Relaxed structures from a DFT study of these cases:
- solid Dy(iPr-guan)3; molecular crystal, 2 formula units per primitive cell
- gaseous Dy(iPr-guan)3; 2 formula units per primitive cell

They can include metastable forms, forms that only their symmetry keeps from distorting, and reference structures, such as a clean host or a free molecule. Many lattices were held, and may come from another functional.

The crystal (DyC27H60N9), relaxed in rev-vdW-DF2 with the lattice free:
{"group": "P-1", "cell": {"a": 10.506, "b": 11.21, "c": 15.955, "alpha": 90.95, "beta": 95.71, "gamma": 115.27}, "sites": [["C", "2i", 0.0346, 0.6339, 0.2018], ["C", "2i", 0.0647, 0.7486, 0.8648], ["C", "2i", 0.0867, 0.3183, 0.0207], ["C", "2i", 0.0974, 0.013, 0.199], ["C", "2i", 0.1257, 0.3949, 0.5041], ["C", "2i", 0.138, 0.713, 0.3517], ["C", "2i", 0.1381, 0.8657, 0.6681], ["C", "2i", 0.1667, 0.4683, 0.0155], ["C", "2i", 0.1694, 0.2483, 0.9857], ["C", "2i", 0.1721, 0.6946, 0.2627], ["C", "2i", 0.179, 0.7856, 0.7337], ["C", "2i", 0.1962, 0.1084, 0.4936], ["C", "2i", 0.208, 0.9113, 0.9846], ["C", "2i", 0.2174, 0.6856, 0.6889], ["C", "2i", 0.2456, 0.0855, 0.2484], ["C", "2i", 0.2578, 0.4002, 0.4684], ["C", "2i", 0.2594, 0.2356, 0.3657], ["C", "2i", 0.3098, 0.7811, 0.9169], ["C", "2i", 0.3593, 0.1004, 0.1911], ["C", "2i", 0.3644, 0.5447, 0.4646], ["C", "2i", 0.3707, 0.6493, 0.2295], ["C", "2i", 0.3833, 0.4258, 0.7074], ["C", "2i", 0.4032, 0.123, 0.4282], ["C", "2i", 0.4445, 0.5341, 0.8547], ["C", "2i", 0.45, 0.4262, 0.7975], ["C", "2i", 0.4592, 0.1627, 0.843], ["C", "2i", 0.498, 0.8722, 0.302], ["Dy", "2i", 0.1914, 0.3807, 0.2415], ["H", "2i", 0.0146, 0.9918, 0.2413], ["H", "2i", 0.0157, 0.714, 0.0195], ["H", "2i", 0.0273, 0.3078, 0.7951], ["H", "2i", 0.0312, 0.4681, 0.7827], ["H", "2i", 0.0354, 0.8021, 0.6318], ["H", "2i", 0.0477, 0.2927, 0.5106], ["H", "2i", 0.0586, 0.6302, 0.1364], ["H", "2i", 0.0703, 0.6164, 0.3744], ["H", "2i", 0.0733, 0.4419, 0.4621], ["H", "2i", 0.0804, 0.7754, 0.352], ["H", "2i", 0.0814, 0.0745, 0.1495], ["H", "2i", 0.0836, 0.9183, 0.1689], ["H", "2i", 0.1046, 0.1315, 0.4831], ["H", "2i", 0.1078, 0.5191, 0.0409], ["H", "2i", 0.1108, 0.1401, 0.9859], ["H", "2i", 0.1166, 0.9351, 0.9788], ["H", "2i", 0.1239, 0.6147, 0.6476], ["H", "2i", 0.1283, 0.9497, 0.6987], ["H", "2i", 0.1546, 0.4483, 0.5668], ["H", "2i", 0.1567, 0.9994, 0.4922], ["H", "2i", 0.1801, 0.4935, 0.9495], ["H", "2i", 0.1903, 0.2736, 0.9203], ["H", "2i", 0.2183, 0.9045, 0.6237], ["H", "2i", 0.2186, 0.8757, 0.0482], ["H", "2i", 0.2341, 0.7591, 0.3975], ["H", "2i", 0.2392, 0.7929, 0.2412], ["H", "2i", 0.2517, 0.1489, 0.5576], ["H", "2i", 0.252, 0.6289, 0.7339], ["H", "2i", 0.2522, 0.0225, 0.2997], ["H", "2i", 0.2714, 0.4081, 0.7066], ["H", "2i", 0.2722, 0.5062, 0.0526], ["H", "2i", 0.2723, 0.2786, 0.0248], ["H", "2i", 0.2733, 0.8555, 0.7753], ["H", "2i", 0.2854, 0.7023, 0.8679], ["H", "2i", 0.3027, 0.735, 0.649], ["H", "2i", 0.3048, 0.0036, 0.9803], ["H", "2i", 0.3084, 0.3532, 0.512], ["H", "2i", 0.3176, 0.5958, 0.4221], ["H", "2i", 0.3303, 0.7446, 0.9786], ["H", "2i", 0.3345, 0.521, 0.8547], ["H", "2i", 0.3433, 0.1288, 0.8267], ["H", "2i", 0.3486, 0.1541, 0.1355], ["H", "2i", 0.3487, 0.0028, 0.1683], ["H", "2i", 0.3663, 0.0144, 0.4207], ["H", "2i", 0.3841, 0.3302, 0.8221], ["H", "2i", 0.387, 0.3475, 0.6663], ["H", "2i", 0.3886, 0.0937, 0.6746], ["H", "2i", 0.3943, 0.5964, 0.528], ["H", "2i", 0.4084, 0.8669, 0.9053], ["H", "2i", 0.4351, 0.8196, 0.3518], ["H", "2i", 0.4415, 0.5218, 0.6805], ["H", "2i", 0.4611, 0.5509, 0.4401], ["H", "2i", 0.4664, 0.1687, 0.3768], ["H", "2i", 0.4667, 0.1562, 0.2246], ["H", "2i", 0.4733, 0.1588, 0.4887], ["H", "2i", 0.476, 0.0762, 0.8639], ["H", "2i", 0.4793, 0.9606, 0.2897], ["H", "2i", 0.4873, 0.5314, 0.9203], ["H", "2i", 0.4924, 0.368, 0.1679], ["H", "2i", 0.4966, 0.2374, 0.8963], ["N", "2i", 0.0611, 0.7167, 0.7828], ["N", "2i", 0.0631, 0.2863, 0.108], ["N", "2i", 0.1918, 0.8156, 0.9176], ["N", "2i", 0.2214, 0.3322, 0.3845], ["N", "2i", 0.2456, 0.6095, 0.2606], ["N", "2i", 0.268, 0.2156, 0.2833], ["N", "2i", 0.2869, 0.1598, 0.4277], ["N", "2i", 0.4024, 0.5527, 0.2013], ["N", "2i", 0.4609, 0.7838, 0.2271]]}

A free molecule (27 C, 1 Dy, 60 H and 9 N atoms), relaxed in rev-vdW-DF2:
97
pbc="F F F"
H -2.048 -2.658 3.391
H -1.004 -3.318 4.688
H -1.687 -4.407 3.446
H 1.783 -3.83 2.215
H 0.658 -5.159 2.635
H 1.339 -4.12 3.92
H -2.141 -1.624 -3.942
H -2.66 -0.428 -5.171
H -3.878 -1.282 -4.178
H -3.568 2.006 -2.45
H -4.798 0.927 -3.18
H -3.625 1.784 -4.221
H 3.754 2.544 -1.481
H 3.871 4.26 -1.001
H 4.961 3.053 -0.259
H 2.22 3.562 2.267
H 2.844 4.925 1.286
H 3.979 3.764 2.034
H -2.601 -0.296 3.755
H -1.832 1.221 3.225
H -1.701 0.709 4.927
H 1.725 -0.069 3.598
H 0.813 0.912 4.779
H 0.779 1.338 3.037
H -1.87 -3.486 -0.527
H -0.962 -4.554 -1.632
H -0.838 -2.773 -1.797
H 2.431 -3.875 -0.151
H 1.756 -3.097 -1.604
H 1.532 -4.848 -1.352
H -3.934 2.339 -0.047
H -3.328 1.49 1.397
H -5.025 1.278 0.892
H -3.467 -1.969 -0.175
H -4.694 -1.227 0.888
H -2.953 -1.102 1.298
H 1.69 1.186 -2.712
H 0.339 2.178 -3.327
H 1.489 1.441 -4.476
H 0.264 -2.093 -4.062
H 1.677 -1.38 -3.245
H 1.382 -1.034 -4.969
H 3.375 -0.273 2.112
H 2.844 -1.58 1.019
H 4.592 -1.274 1.272
H 4.038 0.199 -2.146
H 5.039 -0.932 -1.191
H 3.335 -1.321 -1.543
H -0.198 3.726 2.651
H -1.607 3.087 1.77
H -1.228 4.827 1.692
H -0.102 3.618 -1.681
H -1.239 4.702 -0.831
H -1.522 2.931 -0.845
H -0.324 -1.253 4.242
H 0.093 -4.389 0.632
H -4.273 0.117 -1.182
H -0.691 0.216 -4.376
H 4.318 0.986 0.23
H 0.877 4.324 0.454
N -0.13 -3.181 2.748
N -2.799 0.187 -3.133
N 2.929 2.993 0.385
N -0.474 -0.877 2.162
N 0.345 -2.286 0.571
N -2.204 0.386 -0.815
N -0.58 -0.2 -2.301
N 2.25 0.758 -0.174
N 0.662 2.218 0.557
C -1.267 -3.396 3.615
C 0.96 -4.122 2.879
C -2.867 -0.83 -4.159
C -3.748 1.273 -3.246
C 3.931 3.217 -0.633
C 2.99 3.858 1.544
C -1.717 0.348 3.887
C 0.796 0.501 3.755
C -0.923 -3.603 -1.076
C 1.573 -3.872 -0.842
C -3.993 1.398 0.524
C -3.681 -1.103 0.47
C 0.952 1.286 -3.525
C 0.892 -1.19 -3.995
C 3.604 -0.796 1.17
C 4.03 -0.502 -1.297
C -0.785 3.819 1.724
C -0.748 3.715 -0.795
C -0.427 -0.402 3.545
C 0.265 -3.582 -0.103
C -3.572 0.201 -0.332
C 0.066 0.034 -3.593
C 3.588 0.191 -0.006
C 0.08 3.559 0.489
C -0.087 -2.121 1.833
C -1.867 0.125 -2.09
C 1.953 1.996 0.257
Dy 0 0 0
